Relaxed point defects in Zr5Si4 (P41212)

Each is one defect in a periodic cell, named by the atoms that it adds and removes. Nearby atoms may have rearranged, and its site needn't be the most stable one. Unless it was free, the lattice is the bulk crystal's, which may come from another functional.

Au in place of one Zr atom (AuSi32Zr39), relaxed in r2SCAN:
72
Lattice="7.1405 7.1405 0 -7.1405 7.1405 0 0 0 13.0627" pbc="T T T"
Zr 1.251 8.391 0.001
Zr -3.593 6.08 0.451
Zr 3.572 6.066 0.456
Si 1.472 4.015 0.807
Si 1.422 11.086 0.795
Si 5.544 8.139 1.034
Si -1.472 8.188 0.956
Zr -0.002 6.105 1.604
Zr -3.589 9.687 1.644
Zr 0.033 13.289 1.554
Zr 3.54 9.701 1.657
Si -2.119 4.643 2.319
Si -2.086 11.771 2.302
Si -4.994 7.537 2.46
Si 2.126 7.524 2.466
Zr 0.006 2.511 2.761
Zr -0.015 9.662 2.791
Zr -4.836 4.853 3.246
Zr 2.322 4.828 3.264
Zr -2.507 7.154 3.725
Zr 4.639 7.151 3.726
Si -0.375 12.165 4.049
Si -0.371 4.995 4.068
Si 2.511 9.25 4.208
Si -4.623 9.254 4.192
Zr -2.536 3.581 4.868
Zr 1.034 7.129 4.922
Zr -6.103 7.15 4.912
Zr -2.527 10.728 4.862
Si -1.053 1.473 5.597
Si -1.056 8.606 5.589
Si -3.946 5.714 5.722
Si 3.204 5.714 5.729
Zr 1.058 10.719 6.05
Zr 1.062 3.565 6.051
Zr -1.257 5.883 6.533
Zr -1.247 13.033 6.533
Zr -3.574 8.201 7.014
Zr 3.58 8.197 7.016
Si -1.425 3.193 7.343
Si -1.425 10.343 7.336
Si -5.666 6.086 7.468
Si 1.467 6.083 7.476
Zr -0.01 8.173 8.143
Zr 0.011 1.036 8.153
Zr -3.557 4.602 8.197
Zr 3.589 4.612 8.203
Si 2.115 2.516 8.873
Si 2.111 9.65 8.857
Si -2.144 6.768 8.997
Si 5.026 6.764 9.016
Zr 0.015 4.632 9.34
Zr 0.012 11.778 9.34
Zr -2.286 2.303 9.819
Zr -2.311 9.461 9.801
Zr -4.628 7.145 10.303
Zr 2.523 7.124 10.275
Si 0.398 2.144 10.605
Si 0.384 9.265 10.6
Si -2.496 5.019 10.747
Si 4.631 5.053 10.763
Zr 2.548 3.55 11.422
Zr 2.562 10.679 11.408
Zr -1.034 7.137 11.461
Zr 6.15 7.173 11.512
Si 1.001 12.684 12.032
Si 1.049 5.667 12.11
Si -3.124 8.611 12.259
Si 3.946 8.561 12.271
Zr -1.057 3.544 12.614
Zr -1.073 10.712 12.61
Au -5.825 8.446 13.061

Au in place of one Si atom (AuSi31Zr40), relaxed in r2SCAN:
72
Lattice="7.1405 7.1405 0 -7.1405 7.1405 0 0 0 13.0627" pbc="T T T"
Zr -5.884 8.377 0.004
Zr 1.255 8.443 0.013
Zr -3.568 6.082 0.473
Zr 3.654 6.117 0.51
Si 1.391 3.891 0.849
Si 1.429 11.087 0.81
Si -1.455 8.192 0.938
Si 5.671 8.176 0.954
Zr 0.013 6.099 1.638
Zr 0.011 13.242 1.62
Zr -3.579 9.663 1.659
Zr 3.564 9.676 1.67
Si -2.098 4.62 2.313
Si -2.089 11.743 2.329
Si -4.997 7.507 2.462
Si 2.148 7.506 2.457
Zr -0.01 2.487 2.809
Zr -0.005 9.648 2.805
Zr -4.823 4.825 3.268
Zr 2.323 4.825 3.27
Zr -2.512 7.149 3.736
Zr 4.641 7.146 3.733
Si -0.365 4.99 4.084
Si -0.367 12.137 4.08
Si -4.617 9.24 4.214
Si 2.513 9.244 4.218
Zr -2.537 3.574 4.868
Zr -6.102 7.132 4.921
Zr 1.037 7.132 4.92
Zr -2.531 10.718 4.885
Si -1.05 1.465 5.583
Si -1.05 8.609 5.587
Si -3.942 5.71 5.722
Si 3.204 5.716 5.722
Zr 1.068 3.556 6.068
Zr 1.063 10.71 6.066
Zr -1.257 5.885 6.525
Zr -1.251 13.026 6.53
Zr -3.58 8.207 6.988
Zr 3.564 8.206 7
Si -1.445 3.189 7.323
Si -1.426 10.342 7.342
Si -5.672 6.095 7.476
Si 1.468 6.091 7.474
Zr -0.008 1.041 8.135
Zr -0.012 8.181 8.143
Zr -3.563 4.61 8.179
Zr 3.582 4.608 8.181
Si 2.093 9.679 8.838
Si 2.1 2.522 8.852
Si -2.149 6.772 8.976
Si 5.009 6.769 8.984
Zr -0.03 4.596 9.259
Zr 0.005 11.79 9.333
Zr -2.315 2.319 9.793
Zr -2.321 9.455 9.798
Zr 2.538 7.187 10.234
Zr -4.642 7.135 10.257
Si 0.367 2.142 10.607
Si 0.379 9.307 10.603
Si -2.513 5.038 10.735
Si 4.621 5.043 10.741
Zr 2.557 3.537 11.419
Zr -1.05 7.187 11.415
Zr 2.537 10.716 11.403
Zr 6.099 7.155 11.451
Au 1.036 5.653 12.08
Si 1.047 12.819 12.119
Si -3.202 8.558 12.261
Si 3.939 8.579 12.264
Zr -1.114 3.516 12.609
Zr -1.076 10.722 12.608
